Relaxed surfaces of Mn5As3 (Imm2)

Miller indices refer to the conventional cell with roughly a = 4.1 Å, b = 12.4 Å, c = 5.8 Å. A slab's termination, or an adsorbate's site, needn't be the most stable one. Unless it was free, the lattice is the bulk crystal's, which may come from another functional.

A (051) slab (30 As and 50 Mn atoms, net moment 43.1 μB), relaxed in r2SCAN with the first 32 atoms held:
80
Lattice="8.3055 0 0 2.0764 16.1716 0 0 0 25.8297" pbc="T T F"
Mn 4.153 14.206 10.519
Mn 8.305 14.206 10.519
Mn 4.153 4.401 10.803
Mn 8.305 4.401 10.803
As 2.076 15.598 11.022
As 6.229 15.598 11.022
Mn 2.076 0.764 11.76
Mn 6.229 0.764 11.76
As 4.153 12.113 11.888
As 8.305 12.113 11.888
Mn 4.153 7.102 12.032
Mn 8.305 7.102 12.032
Mn 2.076 13.469 12.458
Mn 6.229 13.469 12.458
As 2.076 8.435 12.673
As 6.229 8.435 12.673
Mn 2.076 3.533 12.829
Mn 6.229 3.533 12.829
Mn 4.153 9.899 13.113
Mn 8.305 9.899 13.113
As 4.153 4.924 13.332
As 8.305 4.924 13.332
Mn 2.076 6.263 14.07
Mn 6.229 6.263 14.07
As 2.076 1.44 14.198
As 6.229 1.44 14.198
Mn 4.153 12.6 14.342
Mn 8.305 12.6 14.342
Mn 4.153 2.795 14.768
Mn 8.305 2.795 14.768
As 2.076 13.933 14.983
As 6.229 13.933 14.983
As 4.095 0.977 7.137
As 8.379 0.952 7.14
Mn 6.232 0.218 7.869
Mn 2.079 2.027 7.895
Mn 8.303 11.355 7.966
As 4.15 13.559 8.048
As 8.299 13.8 8.047
Mn 8.298 8.559 8.195
Mn 4.145 11.157 8.39
Mn 2.231 15.031 8.512
Mn 6.064 15.051 8.502
As 2.009 9.975 8.668
As 6.286 9.98 8.677
As 8.306 6.488 9.531
Mn 2.028 12.475 9.528
Mn 6.263 12.492 9.49
Mn 4.249 1.577 9.586
Mn 8.211 1.573 9.583
As 4.148 6.637 9.603
Mn 2.02 7.843 10.141
Mn 6.28 7.836 10.141
As 2.076 2.891 10.333
Mn 4.15 9.396 10.305
As 6.231 2.939 10.38
Mn 8.302 9.977 10.443
Mn 8.305 7.435 15.025
Mn 2.03 9.037 15.164
Mn 6.265 9.021 15.164
Mn 4.063 15.388 15.483
Mn 8.399 15.392 15.49
As 4.133 10.338 15.668
As 8.321 10.437 15.667
Mn 4.147 7.583 16.007
Mn 6.213 11.686 16.002
Mn 2.086 11.78 16.207
As 1.871 6.994 16.603
As 6.428 6.992 16.6
Mn 2.086 1.812 16.698
Mn 6.221 1.812 16.7
Mn 2.194 4.567 16.731
Mn 6.116 4.566 16.748
Mn 6.23 15.848 16.945
As 4.153 3.095 17.341
As 8.307 3.259 17.3
Mn 2.07 14.195 17.598
As 4.054 15.735 18.042
As 8.402 15.741 18.051
Mn 8.307 0.945 18.223

A (051) slab (15 As and 25 Mn atoms, net moment 23.3 μB), relaxed in r2SCAN with the first 15 atoms held:
40
Lattice="4.1527 0 0 2.0764 16.1716 0 0 0 25.7012" pbc="T T F"
Mn 4.153 9.899 10.674
As 4.153 4.924 10.894
Mn 2.076 6.263 11.631
As 2.076 1.44 11.76
Mn 4.153 12.6 11.903
Mn 4.153 2.795 12.329
As 2.076 13.933 12.545
Mn 2.076 9.031 12.701
Mn 4.153 15.397 12.984
As 4.153 10.422 13.204
Mn 2.076 11.761 13.941
As 2.076 6.938 14.07
Mn 2.076 1.927 14.213
Mn 4.153 8.293 14.639
As 4.153 3.26 14.855
As 4.153 6.635 7.047
Mn 2.076 7.672 7.731
As 2.076 3.047 7.751
Mn 4.153 1.806 8.25
Mn 4.153 4.492 8.305
Mn 4.153 14.183 8.285
As 2.076 15.486 8.522
Mn 2.076 0.641 9.338
As 4.153 12.043 9.436
Mn 4.153 7.1 9.524
Mn 2.076 13.385 10.021
As 2.076 8.426 10.226
Mn 2.076 3.494 10.263
Mn 2.076 14.562 15.002
Mn 2.076 4.72 15.302
As 4.153 15.956 15.526
Mn 2.076 10.069 16.297
Mn 4.153 1.148 16.436
As 2.076 12.517 16.442
Mn 2.076 7.382 16.528
Mn 4.153 13.733 16.707
As 4.153 8.766 17.186
Mn 4.153 3.547 17.475
As 2.076 5.109 17.847
Mn 4.153 6.433 18.027

A (031) slab (12 As and 20 Mn atoms, net moment 17.2 μB), relaxed in r2SCAN with the first 16 atoms held:
32
Lattice="4.1527 0 0 2.0764 10.9206 0 0 0 26.3564" pbc="T T F"
Mn 2.076 3.615 10.585
Mn 4.153 7.272 10.561
As 4.153 4.868 11.371
As 2.076 1.279 11.481
As 2.076 8.439 11.47
Mn 4.153 9.777 12.209
Mn 4.153 2.484 12.324
Mn 2.076 6.02 12.375
Mn 2.076 1.237 13.981
Mn 2.076 8.5 14.006
As 4.153 9.753 14.792
As 4.153 2.404 14.89
As 2.076 6.164 14.901
Mn 2.076 3.741 15.63
Mn 4.153 7.369 15.745
Mn 2.076 10.905 15.796
Mn 4.153 9.581 7.353
As 2.076 10.803 7.852
As 2.076 3.666 7.998
As 4.153 7.26 8.042
Mn 4.153 2.352 8.159
Mn 4.153 4.92 8.8
Mn 2.076 8.446 8.887
Mn 2.076 0.988 8.957
Mn 2.076 6.181 17.392
Mn 4.153 2.298 17.482
Mn 4.153 10.737 17.481
Mn 2.076 8.873 17.75
As 2.076 3.713 18.188
As 4.153 7.408 18.319
As 4.153 0.22 18.736
Mn 4.153 4.951 18.683

A (101) slab (24 As and 40 Mn atoms, net moment 34.8 μB), relaxed in r2SCAN with the first 24 atoms held:
64
Lattice="7.2414 0 0 -0.0515 12.5721 0 0 0 27.9433" pbc="T T F"
As 4.746 0.02 11.383
As 1.221 2.176 11.383
As 1.1 6.306 11.383
As 4.816 8.462 11.383
Mn 2.36 0.063 12.243
Mn 2.369 4.269 12.243
Mn 5.955 6.349 12.243
Mn 5.964 10.555 12.243
Mn 4.856 0.154 13.956
Mn 1.051 2.147 13.956
Mn 4.728 4.333 13.988
Mn 1.209 6.44 13.956
Mn 4.646 8.433 13.956
Mn 1.082 10.619 13.988
As 2.412 0.123 14.791
As 2.29 4.254 14.791
As 6.007 6.409 14.791
As 5.885 10.54 14.791
As 5.929 2.263 14.851
As 2.282 8.549 14.851
Mn 3.559 2.216 15.651
Mn 7.146 4.296 15.651
Mn 7.154 8.502 15.651
Mn 3.499 10.583 15.651
As 3.399 1.73 7.78
As 0.423 4.203 7.841
As 6.993 0.329 7.91
Mn 5.71 5.759 7.923
As 3.398 6.625 7.922
As 7.071 8.133 7.916
As 3.752 10.392 7.935
Mn 6.299 10.459 7.861
Mn 5.682 2.7 8.075
Mn 3.177 4.194 8.082
Mn 2.051 12.127 8.078
Mn 1.214 2.122 8.836
Mn 1.164 6.324 8.831
Mn 4.781 8.376 8.841
Mn 4.7 12.528 8.828
Mn 3.787 2.247 10.372
Mn 7.026 4.123 10.395
Mn 0.002 8.478 10.433
Mn 7.139 0.174 10.497
Mn 3.522 6.399 10.484
Mn 3.481 10.48 10.473
As 1.07 10.633 11.378
As 4.722 4.342 11.467
Mn 2.27 0.192 17.331
Mn 5.889 10.686 17.332
Mn 5.928 2.287 17.394
Mn 2.443 4.422 17.36
Mn 5.784 6.306 17.38
Mn 2.3 8.444 17.37
As 3.518 2.29 18.216
As 7.159 4.347 18.205
As 7.127 8.497 18.232
As 3.444 10.652 18.248
As 7.154 0.183 18.384
As 3.486 6.438 18.436
Mn 1.033 10.642 18.44
Mn 4.698 8.549 18.455
Mn 4.73 0.173 18.576
Mn 1.115 2.261 18.735
Mn 1.089 6.419 18.8

A (011) slab (12 As and 20 Mn atoms, net moment 20 μB), relaxed in r2SCAN with the first 12 atoms held:
32
Lattice="7.2414 0 0 -2.3815 7.9567 0 0 0 25.0494" pbc="T T F"
Mn 3.577 3.238 10.817
Mn 2.386 7.216 10.817
As 6.02 3.969 11.222
As 4.829 7.948 11.222
Mn 0.14 2.209 12.525
Mn -1.051 6.188 12.525
As 2.503 2.917 13.086
As 1.313 6.895 13.086
Mn 4.873 3.626 13.458
Mn 3.682 7.604 13.458
Mn 3.704 1.109 14.413
Mn 2.513 5.087 14.413
As -1.195 6.297 7.524
Mn 3.773 7.728 7.64
As 0.071 2.09 7.744
Mn 1.199 6.876 8.281
Mn -0.154 4.395 8.742
Mn 1.295 0.308 9.049
As 3.567 1.086 9.487
As 2.31 5.034 9.484
Mn 4.714 5.809 9.634
Mn 5.899 1.736 9.755
Mn 1.306 2.658 10.011
As 6.195 1.855 14.751
As 4.962 5.818 14.757
Mn 0.102 6.561 15.262
Mn 1.431 2.583 15.389
Mn -0.878 4.073 15.866
Mn 4.861 7.95 16.328
As 2.472 0.698 16.632
As 1.333 4.788 16.65
Mn 2.204 7.221 17.039
